Relaxed surfaces of NaMgRb13Ge16 (P21/c)

Miller indices refer to the conventional cell with roughly a = 13.1 Å, b = 13.1 Å, c = 13.1 Å, beta = 89.3°. A slab's termination, or an adsorbate's site, needn't be the most stable one. Unless it was free, the lattice is the bulk crystal's, which may come from another functional.

A (100) slab (32 Ge, 2 Mg, 2 Na and 26 Rb atoms), relaxed in r2SCAN with the first 28 atoms held:
62
Lattice="13.2146 0 0 0 13.2208 0 0 0 30.1451" pbc="T T F"
Na 0 0.148 12.208
Rb 6.607 0.148 12.208
Rb 0 6.759 12.208
Na 6.607 6.759 12.208
Ge 2.702 1.243 12.827
Rb 10.233 2.519 12.845
Ge 3.905 7.854 12.827
Rb 9.589 9.13 12.845
Ge 0.733 2.944 13.109
Ge 5.874 9.555 13.109
Rb 6 3.769 14.654
Rb 0.607 10.379 14.654
Ge 1.005 0.964 14.793
Ge 2.64 2.884 14.768
Ge 5.602 7.575 14.793
Ge 3.967 9.494 14.768
Rb 8.923 6.17 15.457
Rb 10.899 12.78 15.457
Rb 2.509 6.268 15.747
Rb 4.098 12.878 15.747
Ge 7.508 0.689 16.177
Ge 12.314 7.299 16.177
Ge 9.08 2.654 16.268
Ge 10.742 9.265 16.268
Rb 12.623 3.586 16.465
Rb 7.198 10.197 16.465
Ge 7.099 2.724 17.811
Ge 12.723 9.334 17.811
Rb 6.066 3.732 7.832
Rb 0.541 10.343 7.832
Rb 9.17 0.666 8.607
Rb 10.652 7.277 8.607
Ge 9.377 4.08 9.438
Ge 10.445 10.69 9.438
Ge 7.685 5.989 9.567
Ge 12.137 12.599 9.567
Rb 12.873 2.801 9.696
Rb 6.949 9.412 9.696
Ge 7.436 3.919 11.122
Ge 12.385 10.53 11.122
Ge 9.369 5.623 11.489
Ge 10.453 12.233 11.489
Rb 3.717 4.43 11.643
Rb 2.89 11.041 11.643
Ge 9.194 1.09 18.189
Ge 10.628 7.701 18.189
Rb 3.561 2.722 18.407
Rb 3.047 9.332 18.407
Mg 6.713 0.241 18.905
Mg 13.109 6.852 18.905
Ge 2.416 5.911 19.38
Ge 4.191 12.521 19.38
Ge 0.467 4.198 19.722
Rb 10.012 4.299 19.684
Ge 6.14 10.808 19.722
Rb 9.81 10.909 19.684
Ge 2.429 4.476 21.401
Ge 4.179 11.087 21.401
Ge 0.526 6.077 21.467
Ge 6.081 12.687 21.467
Rb 2.95 1.093 22.23
Rb 3.657 7.703 22.23

A (102) slab (64 Ge, 4 Mg, 4 Na and 52 Rb atoms), relaxed in r2SCAN with the first 40 atoms held:
124
Lattice="13.2146 0 0 0 29.4588 0 0 0 27.7805" pbc="T T F"
Ge 10.742 0.351 11.983
Ge 12.209 7.766 12.023
Ge 9.08 15.081 11.983
Ge 7.613 22.495 12.023
Rb 0.607 2.291 12.277
Rb 6 17.02 12.277
Ge 10.512 5.876 12.634
Ge 9.31 20.606 12.634
Ge 7.099 13.724 12.723
Ge 12.723 28.453 12.723
Rb 9.116 9.196 12.779
Rb 3.283 13.301 12.827
Rb 10.706 23.925 12.779
Rb 3.324 28.03 12.827
Rb 7.198 0.582 12.908
Rb 12.623 15.312 12.908
Rb 2.315 8.978 12.994
Rb 4.292 23.708 12.994
Na 0 5.8 13.89
Rb 6.607 5.8 13.89
Rb 0 20.53 13.89
Na 6.607 20.53 13.89
Rb 10.899 2.623 14.786
Rb 8.923 17.352 14.786
Rb 6.016 11.018 14.873
Rb 0.591 25.748 14.873
Rb 4.098 2.405 15.002
Rb 9.89 13.029 14.953
Rb 2.509 17.134 15.002
Rb 9.931 27.759 14.953
Ge 2.702 5.724 15.146
Ge 0.491 12.606 15.058
Ge 3.905 20.454 15.146
Ge 6.116 27.336 15.058
Rb 12.608 9.31 15.504
Rb 7.214 24.039 15.504
Ge 1.005 3.835 15.758
Ge 2.473 11.249 15.797
Ge 5.602 18.564 15.758
Ge 4.135 25.979 15.797
Na 5.866 2.635 7.508
Rb 0.188 2.952 8.598
Rb 2.508 28.506 8.769
Ge 5.815 9.869 8.921
Rb 9.23 10.071 9.041
Rb 3.932 14.6 8.973
Rb 5.941 22.429 8.955
Ge 0.772 24.562 9.01
Rb 0.659 8.414 9.13
Rb 10.988 14.28 9.081
Rb 10.551 24.554 9.058
Ge 3.614 2.539 9.213
Rb 8.676 28.882 9.169
Ge 2.236 17.895 9.256
Rb 13.178 20.933 9.284
Rb 6.947 6.567 9.482
Ge 5.471 0.718 9.681
Ge 4.027 8.385 9.801
Ge 0.584 16.103 9.755
Ge 2.598 23.14 9.903
Ge 7.526 14.285 10.152
Ge 12.323 29.025 10.151
Ge 10.56 6.902 10.254
Ge 9.271 21.584 10.276
Ge 5.855 3.238 10.409
Ge 3.874 10.832 10.361
Rb 10.285 18.101 10.411
Rb 9.476 3.425 10.537
Ge 2.662 25.54 10.547
Mg 6.442 11.805 10.831
Mg 0.099 26.436 10.9
Ge 12.486 5.406 10.964
Ge 7.361 20.096 11.028
Ge 0.611 18.179 11.301
Rb 3.075 5.363 11.42
Ge 10.729 27.346 11.416
Ge 4.133 1.765 11.539
Ge 9.096 12.597 11.476
Ge 2.503 16.547 11.473
Rb 3.64 20.024 11.472
Ge 5.661 9.228 11.551
Ge 0.882 23.869 11.62
Ge 7.489 2.461 16.161
Ge 12.269 17.102 16.23
Ge 10.741 24.565 16.241
Rb 10.247 6.306 16.309
Ge 9.111 9.783 16.308
Ge 2.489 13.733 16.304
Rb 9.682 20.967 16.361
Ge 4.121 28.443 16.364
Ge 7.218 8.151 16.479
Ge 0.754 6.235 16.752
Ge 5.878 20.924 16.817
Mg 13.049 14.525 16.95
Mg 6.706 29.352 16.88
Ge 9.27 0.79 17.234
Rb 2.869 22.905 17.243
Rb 3.677 8.229 17.369
Ge 10.481 15.498 17.42
Ge 12.462 23.092 17.371
Ge 2.663 4.746 17.504
Ge 3.952 19.428 17.526
Ge 0.918 12.045 17.628
Ge 5.716 26.764 17.629
Ge 9.206 3.19 17.878
Ge 7.191 10.227 18.026
Ge 10.634 17.945 17.98
Ge 12.078 25.612 18.1
Rb 0.34 19.763 18.299
Rb 6.57 5.397 18.496
Ge 8.843 8.436 18.525
Ge 10.221 23.791 18.568
Rb 2.069 26.907 18.611
Rb 3.944 1.776 18.722
Rb 4.38 12.05 18.7
Rb 2.623 16.259 18.739
Rb 7.266 17.916 18.65
Ge 7.38 1.768 18.771
Rb 12.548 3.901 18.825
Rb 10.539 11.73 18.808
Ge 12.422 16.461 18.86
Rb 9.116 27.283 19.011
Rb 6.796 23.378 19.182
Na 12.474 23.695 20.273

A (102) slab (64 Ge, 4 Mg, 4 Na and 52 Rb atoms), relaxed in r2SCAN with the first 40 atoms held:
124
Lattice="13.2146 0 0 0 29.4588 0 0 0 27.7805" pbc="T T F"
Ge 10.742 0.351 11.983
Ge 12.209 7.766 12.023
Ge 9.08 15.081 11.983
Ge 7.613 22.495 12.023
Rb 0.607 2.291 12.277
Rb 6 17.02 12.277
Ge 10.512 5.876 12.634
Ge 9.31 20.606 12.634
Ge 7.099 13.724 12.723
Ge 12.723 28.453 12.723
Rb 9.116 9.196 12.779
Rb 3.283 13.301 12.827
Rb 10.706 23.925 12.779
Rb 3.324 28.03 12.827
Rb 7.198 0.582 12.908
Rb 12.623 15.312 12.908
Rb 2.315 8.978 12.994
Rb 4.292 23.708 12.994
Na 0 5.8 13.89
Rb 6.607 5.8 13.89
Rb 0 20.53 13.89
Na 6.607 20.53 13.89
Rb 10.899 2.623 14.786
Rb 8.923 17.352 14.786
Rb 6.016 11.018 14.873
Rb 0.591 25.748 14.873
Rb 4.098 2.405 15.002
Rb 9.89 13.029 14.953
Rb 2.509 17.134 15.002
Rb 9.931 27.759 14.953
Ge 2.702 5.724 15.146
Ge 0.491 12.606 15.058
Ge 3.905 20.454 15.146
Ge 6.116 27.336 15.058
Rb 12.608 9.31 15.504
Rb 7.214 24.039 15.504
Ge 1.005 3.835 15.758
Ge 2.473 11.249 15.797
Ge 5.602 18.564 15.758
Ge 4.135 25.979 15.797
Na 5.961 2.615 7.531
Rb 0.198 2.931 8.589
Rb 2.525 28.519 8.779
Ge 5.811 9.875 8.923
Rb 9.231 10.054 9.04
Rb 3.948 14.551 8.979
Rb 5.946 22.478 8.962
Ge 0.763 24.551 9.016
Rb 0.644 8.364 9.112
Rb 10.98 14.265 9.075
Rb 10.541 24.581 9.052
Rb 8.704 28.921 9.137
Ge 3.65 2.556 9.195
Ge 2.248 17.871 9.237
Rb 13.15 20.952 9.303
Rb 6.92 6.548 9.447
Ge 5.479 0.725 9.71
Ge 0.568 16.122 9.729
Ge 4.017 8.397 9.8
Ge 2.593 23.13 9.902
Ge 7.526 14.277 10.153
Ge 12.329 29.028 10.154
Ge 10.554 6.905 10.258
Ge 9.271 21.589 10.276
Ge 3.877 10.839 10.37
Rb 10.273 18.106 10.404
Ge 5.86 3.235 10.451
Rb 9.477 3.426 10.519
Ge 2.661 25.532 10.54
Mg 6.451 11.793 10.843
Mg 0.098 26.437 10.901
Ge 12.482 5.406 10.962
Ge 7.36 20.098 11.022
Ge 0.622 18.174 11.302
Rb 3.074 5.356 11.418
Ge 10.727 27.349 11.41
Ge 4.101 1.771 11.538
Ge 9.099 12.596 11.479
Ge 2.499 16.544 11.466
Rb 3.648 20.036 11.456
Ge 5.66 9.221 11.55
Ge 0.884 23.866 11.627
Ge 7.492 2.464 16.154
Ge 12.268 17.109 16.23
Ge 10.708 24.559 16.242
Rb 10.256 6.294 16.325
Ge 9.106 9.787 16.315
Ge 2.491 13.734 16.302
Rb 9.681 20.974 16.363
Ge 4.12 28.44 16.37
Ge 7.229 8.156 16.479
Ge 0.753 6.232 16.759
Ge 5.874 20.924 16.819
Mg 13.058 14.537 16.937
Mg 6.705 29.352 16.879
Ge 9.268 0.798 17.24
Rb 2.869 22.904 17.261
Ge 12.467 23.096 17.33
Rb 3.666 8.224 17.377
Ge 10.484 15.491 17.41
Ge 2.663 4.741 17.505
Ge 3.947 19.426 17.522
Ge 0.919 12.053 17.627
Ge 5.722 26.761 17.627
Ge 9.2 3.2 17.878
Ge 10.624 17.933 17.981
Ge 7.175 10.208 18.052
Ge 12.086 25.606 18.071
Rb 0.313 19.782 18.334
Rb 6.543 5.378 18.478
Ge 8.855 8.459 18.544
Ge 10.257 23.774 18.586
Rb 2.096 26.867 18.644
Rb 3.934 1.749 18.728
Rb 4.372 12.066 18.705
Rb 2.624 16.276 18.74
Rb 7.251 17.966 18.668
Ge 7.37 1.779 18.765
Rb 12.553 3.852 18.819
Rb 10.555 11.779 18.801
Ge 12.419 16.455 18.858
Rb 9.132 27.27 19.002
Rb 6.805 23.399 19.191
Na 12.569 23.715 20.249

A (210) slab (64 Ge, 4 Mg, 4 Na and 52 Rb atoms), relaxed in r2SCAN with the first 39 atoms held:
124
Lattice="13.2208 0 0 0.1482 29.5583 0 0 0 27.7349" pbc="T T F"
Rb 0.737 2.402 11.999
Ge 9.494 15.342 12.016
Ge 10.863 0.412 12.089
Ge 12.274 8.066 12.104
Rb 6.268 17.084 12.238
Ge 7.699 22.707 12.184
Ge 10.573 6.179 12.733
Ge 9.334 20.691 12.74
Rb 9.13 9.454 12.814
Rb 3.769 13.473 12.824
Ge 7.575 13.892 12.77
Rb 3.469 28.2 12.754
Rb 7.348 0.635 12.885
Rb 12.878 15.663 12.95
Rb 4.423 23.942 12.905
Rb 11.034 23.905 12.923
Ge 12.976 28.605 12.874
Rb 2.519 8.879 13.102
Na 0.148 5.927 13.867
Rb 6.759 5.927 13.867
Mg 6.833 20.706 13.867
Rb 10.998 2.976 14.633
Rb 2.632 17.507 14.811
Rb 9.242 17.471 14.83
Rb 0.787 25.75 14.785
Rb 4.388 2.4 14.921
Rb 6.17 11.22 14.85
Ge 0.689 12.807 14.861
Rb 9.897 27.94 14.911
Ge 2.944 5.675 15.001
Rb 10.197 13.213 14.98
Ge 4.332 20.721 14.994
Ge 6.091 27.521 14.964
Rb 7.398 24.328 15.497
Ge 1.243 3.788 15.631
Ge 2.654 11.442 15.646
Ge 5.967 18.705 15.551
Rb 12.78 9.452 15.736
Ge 4.171 26.071 15.719
Na 1.155 17.127 7.335
Mg 6.555 2.631 8.032
Rb 4.607 13.845 8.682
Rb 2.668 28.969 8.716
Rb 0.663 7.884 8.855
Ge 5.645 9.925 8.934
Rb 9.132 10.199 9.01
Rb 11.26 14.672 9.047
Ge 0.775 24.639 8.966
Ge 4.087 2.718 9.073
Rb 5.984 23.03 9.095
Rb 9.241 29.312 9.05
Ge 3.215 17.145 9.156
Rb 10.605 24.874 9.208
Rb 6.891 6.57 9.278
Ge 1.446 15.222 9.675
Ge 5.739 0.711 9.76
Ge 3.922 8.346 9.813
Ge 2.617 23.193 9.777
Rb 12.969 21.184 10.087
Ge 7.931 14.458 10.226
Ge 0.774 17.731 10.162
Rb 10.007 18.257 10.243
Ge 2.825 25.656 10.242
Rb 9.895 3.636 10.307
Ge 12.604 29.157 10.305
Ge 10.611 7.168 10.36
Ge 9.234 21.749 10.431
Ge 3.842 10.776 10.539
Ge 6.178 3.201 10.695
Na 6.655 11.847 10.936
Mg 0.307 26.619 10.881
Ge 12.543 5.686 11.092
Ge 7.257 20.352 11.117
Rb 3.542 20.022 11.245
Rb 3.167 5.341 11.329
Ge 4.218 1.81 11.403
Rb 0.18 11.687 11.432
Ge 5.667 9.122 11.501
Ge 9.578 12.847 11.475
Ge 2.606 16.545 11.481
Ge 1.124 24.11 11.593
Ge 10.976 27.496 11.584
Ge 2.662 13.92 16.165
Ge 12.552 17.308 16.247
Rb 0.131 0.132 16.343
Ge 7.841 2.696 16.257
Rb 10.448 6.493 16.347
Rb 10.306 21.323 16.314
Ge 9.241 10.045 16.395
Ge 10.791 24.785 16.421
Ge 4.148 28.515 16.413
Ge 7.404 8.391 16.523
Ge 1.015 6.19 16.647
Ge 6.388 21.068 16.65
Mg 0.087 14.759 16.901
Na 7.064 29.496 16.89
Ge 9.703 1.075 17.164
Rb 3.856 8.212 17.248
Rb 3.262 23.082 17.188
Ge 4.399 19.655 17.301
Ge 2.934 4.689 17.366
Ge 1.03 12.235 17.423
Ge 10.795 15.721 17.52
Ge 12.945 23.761 17.53
Ge 5.82 26.84 17.514
Ge 12.301 26.249 17.791
Ge 9.648 3.492 17.884
Ge 10.983 18.177 18.02
Ge 7.217 10.329 18.165
Rb 0.528 20.229 18.177
Rb 6.885 5.44 18.497
Rb 2.957 16.557 18.521
Ge 9.088 8.781 18.614
Rb 7.624 18.203 18.585
Rb 4.456 1.745 18.737
Rb 4.337 12.144 18.701
Ge 7.932 1.941 18.821
Rb 2.355 26.56 18.786
Rb 12.878 3.999 18.874
Rb 10.699 12.147 18.851
Ge 12.794 16.705 18.874
Ge 10.99 24.354 18.985
Rb 7.601 23.861 19.067
Rb 9.493 27.77 19.148
